Relaxed structures: Pm-3m BaNbO3(100) on P63mc CdS(10-10)

5 cells of BaNbO3(100) on 3 of CdS(10-10), with [010] along [1-210]; the film is strained by +1.5% and −0.8% in the plane and +0.0% along its normal. The learned potential PET-MAD placed the film on the substrate, for up to three pairs of terminations. DFT then relaxed up to 6 Å on each side of the interface, with the rest of the substrate held and the rest of the film rigid, and the same atoms of each slab alone.

The interface (15 Ba, 36 Cd, 15 Nb, 45 O and 36 S atoms), relaxed in r2SCAN+rVV10:
147
Lattice="4.1492 0 0 0 20.2823 0 0 0 46.08" pbc="T T F"
S 2.075 4.019 7.027
S 2.075 10.78 7.027
S 2.075 17.541 7.027
Cd 2.078 6.305 7.779
Cd 2.078 13.066 7.779
Cd 2.078 19.826 7.779
Cd 0 3.365 8.267
Cd 0 10.125 8.267
Cd 0 16.886 8.267
S 0.002 0.775 8.415
S 0.002 7.536 8.415
S 0.002 14.296 8.415
S 0 4.176 10.732
S 0 10.937 10.732
S 0 17.698 10.732
Cd 0 6.713 10.835
Cd 0 13.474 10.835
Cd 0 20.235 10.835
S 2.075 0.842 11.959
Cd 2.075 3.383 11.959
S 2.075 7.603 11.959
Cd 2.075 10.144 11.959
S 2.075 14.364 11.959
Cd 2.075 16.905 11.959
Cd 2.075 0.003 14.354
S 2.075 4.223 14.354
Cd 2.075 6.763 14.354
S 2.075 10.984 14.354
Cd 2.075 13.524 14.354
S 2.075 17.744 14.354
S 0 0.842 15.552
Cd 0 3.383 15.552
S 0 7.603 15.552
Cd 0 10.144 15.552
S 0 14.364 15.552
Cd 0 16.905 15.552
Cd 0 0.003 17.948
S 0 4.223 17.948
Cd 0 6.763 17.948
S 0 10.984 17.948
Cd 0 13.524 17.948
S 0 17.744 17.948
S 2.075 0.842 19.146
Cd 2.075 3.383 19.146
S 2.075 7.603 19.146
Cd 2.075 10.144 19.146
S 2.075 14.364 19.146
Cd 2.075 16.905 19.146
Cd 2.075 0.003 21.541
S 2.075 4.223 21.541
Cd 2.075 6.763 21.541
S 2.075 10.984 21.541
Cd 2.075 13.524 21.541
S 2.075 17.744 21.541
Cd 0 3.268 22.611
S 0.005 7.653 22.698
Cd 0.006 10.215 22.736
S 0.004 0.777 22.778
S 0.005 14.346 22.81
Cd 0.001 16.915 22.76
S 0.014 4.177 24.963
Cd 0 6.695 24.988
S 3.935 10.856 25.141
S 4.014 17.943 25.09
Cd 0.005 13.4 25.212
Cd 0.044 0.215 25.294
Cd 2.087 3.837 26.262
Cd 1.786 9.71 26.254
Cd 1.907 17.024 26.293
S 2.12 1.24 26.375
S 2.083 6.955 26.398
S 2.078 14.403 26.352
O 2.181 3.937 28.66
Nb 2.13 1.92 28.846
Nb 2.226 6.192 28.817
O 0.129 1.92 28.908
O 0.08 6.067 28.867
O 2.189 12.096 28.931
O 0.077 14.116 28.948
Nb 2.306 14.192 28.863
O 0.091 10.114 29.016
Nb 2.385 10.195 28.993
O 2.207 16.108 28.986
O 0.084 18.194 28.957
Nb 2.352 18.241 28.971
O 2.207 8.082 29.112
O 2.189 20.17 29.092
Ba 0.103 4.017 30.732
O 2.182 2.017 30.867
O 2.181 5.941 30.863
Ba 0.142 8.03 30.895
Ba 0.165 12.159 30.911
O 2.196 14.101 30.919
Ba 0.149 16.13 30.877
O 2.133 18.063 30.94
Ba 0.131 20.248 30.904
O 2.105 10.068 30.974
O 0.112 1.96 32.945
Nb 2.189 1.967 32.921
O 0.111 5.994 32.939
Nb 2.183 5.988 32.915
O 2.188 20.207 32.931
O 2.185 3.979 32.953
O 2.187 8.024 32.958
O 0.101 10.061 32.99
Nb 2.183 10.056 32.972
O 2.188 12.092 32.989
O 0.117 14.122 32.967
Nb 2.188 14.121 32.952
O 2.189 16.138 32.991
O 0.106 18.177 32.97
Nb 2.186 18.171 32.954
O 2.188 1.951 34.996
Ba 0.111 3.975 34.96
O 2.188 6.007 34.996
Ba 0.111 8.032 34.96
O 2.188 10.063 34.996
Ba 0.111 12.088 34.96
O 2.188 14.12 34.996
Ba 0.111 16.145 34.96
O 2.188 18.176 34.996
Ba 0.111 20.201 34.96
O 0.113 1.949 37.048
Nb 2.188 1.949 37.044
O 2.189 3.977 37.038
O 0.113 6.006 37.048
Nb 2.188 6.006 37.044
O 2.189 8.033 37.038
O 0.113 10.062 37.048
Nb 2.188 10.062 37.044
O 2.189 12.09 37.038
O 0.113 14.119 37.048
Nb 2.188 14.119 37.044
O 2.189 16.146 37.038
O 0.113 18.175 37.048
Nb 2.188 18.175 37.044
O 2.189 20.203 37.038
Ba 0.119 3.978 38.958
Ba 0.119 8.035 38.958
Ba 0.119 12.091 38.958
Ba 0.119 16.148 38.958
Ba 0.119 20.204 38.958
O 2.185 1.946 39.05
O 2.185 6.003 39.05
O 2.185 10.059 39.05
O 2.185 14.116 39.05
O 2.185 18.172 39.05

The strained slab of Pm-3m BaNbO3(100) alone (15 Ba, 15 Nb and 45 O atoms), relaxed in r2SCAN+rVV10:
75
Lattice="4.1492 0 0 0 20.2823 0 0 0 24" pbc="T T F"
O 2.183 3.982 6.935
O 2.183 8.038 6.935
O 2.183 12.095 6.934
O 2.183 16.151 6.934
O 2.183 20.208 6.935
O 0.108 1.953 6.951
Nb 2.182 1.954 7.018
O 0.108 6.01 6.951
Nb 2.182 6.01 7.018
O 0.108 10.066 6.951
Nb 2.183 10.066 7.018
O 0.108 14.123 6.95
Nb 2.182 14.123 7.018
O 0.107 18.179 6.951
Nb 2.184 18.18 7.018
O 2.183 1.953 8.935
Ba 0.107 3.981 8.889
O 2.183 6.01 8.935
Ba 0.107 8.038 8.889
O 2.182 10.066 8.935
Ba 0.107 12.094 8.889
O 2.182 14.123 8.935
Ba 0.108 16.151 8.889
O 2.182 18.179 8.935
Ba 0.107 20.207 8.889
O 0.108 1.953 10.989
Nb 2.182 1.953 10.984
O 2.182 3.982 10.985
O 0.108 6.01 10.989
Nb 2.182 6.01 10.984
O 2.182 8.038 10.985
O 0.108 10.066 10.989
Nb 2.182 10.066 10.984
O 2.182 12.095 10.985
O 0.108 14.123 10.989
Nb 2.182 14.123 10.984
O 2.182 16.151 10.985
O 0.108 18.179 10.989
Nb 2.182 18.179 10.984
O 2.182 20.207 10.985
O 2.183 1.955 13.034
Ba 0.106 3.979 12.998
O 2.183 6.011 13.034
Ba 0.106 8.036 12.998
O 2.183 10.068 13.034
Ba 0.106 12.092 12.998
O 2.183 14.124 13.034
Ba 0.106 16.149 12.998
O 2.183 18.18 13.034
Ba 0.106 20.205 12.998
O 0.108 1.953 15.086
Nb 2.183 1.953 15.082
O 2.185 3.981 15.076
O 0.108 6.01 15.086
Nb 2.183 6.01 15.082
O 2.185 8.037 15.076
O 0.108 10.066 15.086
Nb 2.183 10.066 15.082
O 2.185 12.094 15.076
O 0.108 14.123 15.086
Nb 2.183 14.123 15.082
O 2.185 16.15 15.076
O 0.108 18.179 15.086
Nb 2.183 18.179 15.082
O 2.185 20.207 15.076
Ba 0.114 3.983 16.996
Ba 0.114 8.039 16.996
Ba 0.114 12.095 16.996
Ba 0.114 16.152 16.996
Ba 0.114 20.208 16.996
O 2.18 1.951 17.088
O 2.18 6.007 17.088
O 2.18 10.063 17.088
O 2.18 14.12 17.088
O 2.18 18.176 17.088

The interface (15 Ba, 36 Cd, 15 Nb, 45 O and 36 S atoms), relaxed in r2SCAN+rVV10:
147
Lattice="4.1492 0 0 0 20.2823 0 0 0 46.08" pbc="T T F"
S 2.075 4.019 7.08
S 2.075 10.78 7.08
S 2.075 17.541 7.08
Cd 2.078 6.305 7.832
Cd 2.078 13.066 7.832
Cd 2.078 19.826 7.832
Cd 0 3.365 8.321
Cd 0 10.125 8.321
Cd 0 16.886 8.321
S 0.002 0.775 8.469
S 0.002 7.536 8.469
S 0.002 14.296 8.469
S 0 4.176 10.786
S 0 10.937 10.786
S 0 17.698 10.786
Cd 0 6.713 10.889
Cd 0 13.474 10.889
Cd 0 20.235 10.889
S 2.075 0.842 12.012
Cd 2.075 3.383 12.012
S 2.075 7.603 12.012
Cd 2.075 10.144 12.012
S 2.075 14.364 12.012
Cd 2.075 16.905 12.012
Cd 2.075 0.003 14.408
S 2.075 4.223 14.408
Cd 2.075 6.763 14.408
S 2.075 10.984 14.408
Cd 2.075 13.524 14.408
S 2.075 17.744 14.408
S 0 0.842 15.606
Cd 0 3.383 15.606
S 0 7.603 15.606
Cd 0 10.144 15.606
S 0 14.364 15.606
Cd 0 16.905 15.606
Cd 0 0.003 18.001
S 0 4.223 18.001
Cd 0 6.763 18.001
S 0 10.984 18.001
Cd 0 13.524 18.001
S 0 17.744 18.001
S 2.075 0.842 19.199
Cd 2.075 3.383 19.199
S 2.075 7.603 19.199
Cd 2.075 10.144 19.199
S 2.075 14.364 19.199
Cd 2.075 16.905 19.199
Cd 2.075 0.003 21.595
S 2.075 4.223 21.595
Cd 2.075 6.763 21.595
S 2.075 10.984 21.595
Cd 2.075 13.524 21.595
S 2.075 17.744 21.595
Cd 0 10.026 22.696
S 0 14.414 22.713
S 0 0.89 22.756
S 0 7.508 22.796
Cd 0 16.977 22.801
Cd 0 3.472 22.884
Cd 4.148 13.198 24.863
Cd 0.005 20.026 24.961
Cd 0.001 6.784 25.204
S 0.003 10.726 25.183
Cd 2.078 16.023 25.41
S 0.003 17.473 25.401
S 0.005 4.14 25.491
S 2.079 0.394 26.296
Cd 2.08 2.857 26.277
S 2.073 13.676 26.263
S 2.075 7.668 26.365
Cd 2.078 10.207 26.446
O 2.084 10.563 28.74
Ba 0.008 0.371 28.801
O 2.084 2.633 28.844
Ba 0.005 8.408 28.841
Ba 0.004 12.665 28.769
Ba 0.011 16.672 28.827
Ba 0.009 4.53 28.887
O 2.086 6.298 29.026
O 2.088 14.847 28.99
O 2.085 18.529 28.952
O 2.084 0.429 30.782
O 0.009 2.446 30.818
Nb 2.084 2.457 30.832
O 2.083 8.532 30.814
O 0.009 10.565 30.765
Nb 2.083 10.565 30.793
O 2.083 12.596 30.779
O 0.009 6.508 30.923
Nb 2.083 6.495 30.908
O 0.01 14.616 30.888
Nb 2.084 14.635 30.872
O 0.01 18.677 30.871
Nb 2.084 18.666 30.86
O 2.084 4.46 31.014
O 2.084 16.659 31.026
O 2.084 10.567 32.826
Ba 0.01 0.422 32.94
O 2.084 2.4 32.867
O 2.084 6.538 32.924
Ba 0.009 8.553 32.946
Ba 0.009 12.582 32.931
O 2.084 14.574 32.908
O 2.084 18.726 32.899
Ba 0.009 4.459 32.96
Ba 0.01 16.65 32.955
O 0.009 2.448 34.95
Nb 2.084 2.448 34.947
O 0.009 6.505 34.95
Nb 2.084 6.505 34.947
O 0.009 10.561 34.95
Nb 2.084 10.561 34.947
O 0.009 14.618 34.95
Nb 2.084 14.617 34.947
O 0.009 18.674 34.95
Nb 2.084 18.674 34.947
O 2.085 0.42 34.954
O 2.085 4.477 34.954
O 2.085 8.533 34.954
O 2.085 12.59 34.954
O 2.085 16.646 34.954
O 2.084 2.448 37.005
O 2.084 6.505 37.005
O 2.084 10.561 37.005
O 2.084 14.617 37.005
O 2.084 18.674 37.005
Ba 0.006 0.419 37.052
Ba 0.006 4.476 37.052
Ba 0.006 8.532 37.052
Ba 0.006 12.588 37.052
Ba 0.006 16.645 37.052
Nb 2.083 2.45 38.936
Nb 2.083 6.506 38.936
Nb 2.083 10.563 38.936
Nb 2.083 14.62 38.936
Nb 2.083 18.676 38.936
O 2.081 0.419 39.02
O 0.008 2.45 38.988
O 2.081 4.476 39.02
O 0.008 6.506 38.988
O 2.081 8.532 39.02
O 0.008 10.563 38.988
O 2.081 12.589 39.02
O 0.008 14.619 38.988
O 2.081 16.645 39.02
O 0.008 18.676 38.988

The strained slab of Pm-3m BaNbO3(100) alone (15 Ba, 15 Nb and 45 O atoms), relaxed in r2SCAN+rVV10:
75
Lattice="4.1492 0 0 0 20.2823 0 0 0 24" pbc="T T F"
Ba 0.015 0.399 6.986
O 2.086 2.426 6.962
Ba 0.015 4.456 6.986
O 2.086 6.483 6.962
Ba 0.015 8.512 6.986
O 2.087 10.54 6.962
Ba 0.014 12.568 6.986
O 2.087 14.596 6.962
Ba 0.014 16.625 6.987
O 2.087 18.652 6.962
O 2.088 0.399 8.932
O 0.013 2.427 8.918
Nb 2.088 2.427 8.923
O 2.088 4.455 8.932
O 0.013 6.484 8.918
Nb 2.088 6.484 8.923
O 2.088 8.512 8.932
O 0.013 10.54 8.918
Nb 2.088 10.54 8.923
O 2.088 12.568 8.932
O 0.013 14.597 8.918
Nb 2.088 14.596 8.922
O 2.088 16.625 8.932
O 0.013 18.653 8.918
Nb 2.088 18.653 8.923
Ba 0.013 0.399 11.039
O 2.087 2.427 10.951
Ba 0.013 4.455 11.039
O 2.087 6.484 10.951
Ba 0.013 8.512 11.04
O 2.087 10.54 10.951
Ba 0.013 12.568 11.039
O 2.087 14.597 10.951
Ba 0.013 16.625 11.039
O 2.087 18.653 10.951
O 2.087 0.399 13.021
O 0.012 2.427 13.017
Nb 2.087 2.427 13.014
O 2.087 4.456 13.021
O 0.012 6.484 13.017
Nb 2.087 6.484 13.014
O 2.087 8.512 13.021
O 0.012 10.54 13.017
Nb 2.087 10.54 13.014
O 2.087 12.569 13.021
O 0.012 14.597 13.017
Nb 2.087 14.596 13.014
O 2.087 16.625 13.021
O 0.012 18.653 13.017
Nb 2.087 18.653 13.014
Ba 0.009 0.398 15.119
O 2.087 2.427 15.072
Ba 0.009 4.455 15.119
O 2.087 6.484 15.072
Ba 0.009 8.511 15.119
O 2.087 10.54 15.072
Ba 0.009 12.568 15.119
O 2.087 14.596 15.072
Ba 0.009 16.624 15.119
O 2.087 18.653 15.072
Nb 2.086 2.429 17.004
Nb 2.086 6.486 17.004
Nb 2.086 10.542 17.004
Nb 2.086 14.599 17.004
Nb 2.086 18.655 17.004
O 2.083 0.398 17.087
O 0.011 2.429 17.056
O 2.083 4.455 17.087
O 0.011 6.485 17.056
O 2.083 8.511 17.087
O 0.011 10.542 17.056
O 2.083 12.568 17.087
O 0.011 14.598 17.056
O 2.083 16.624 17.087
O 0.011 18.655 17.056
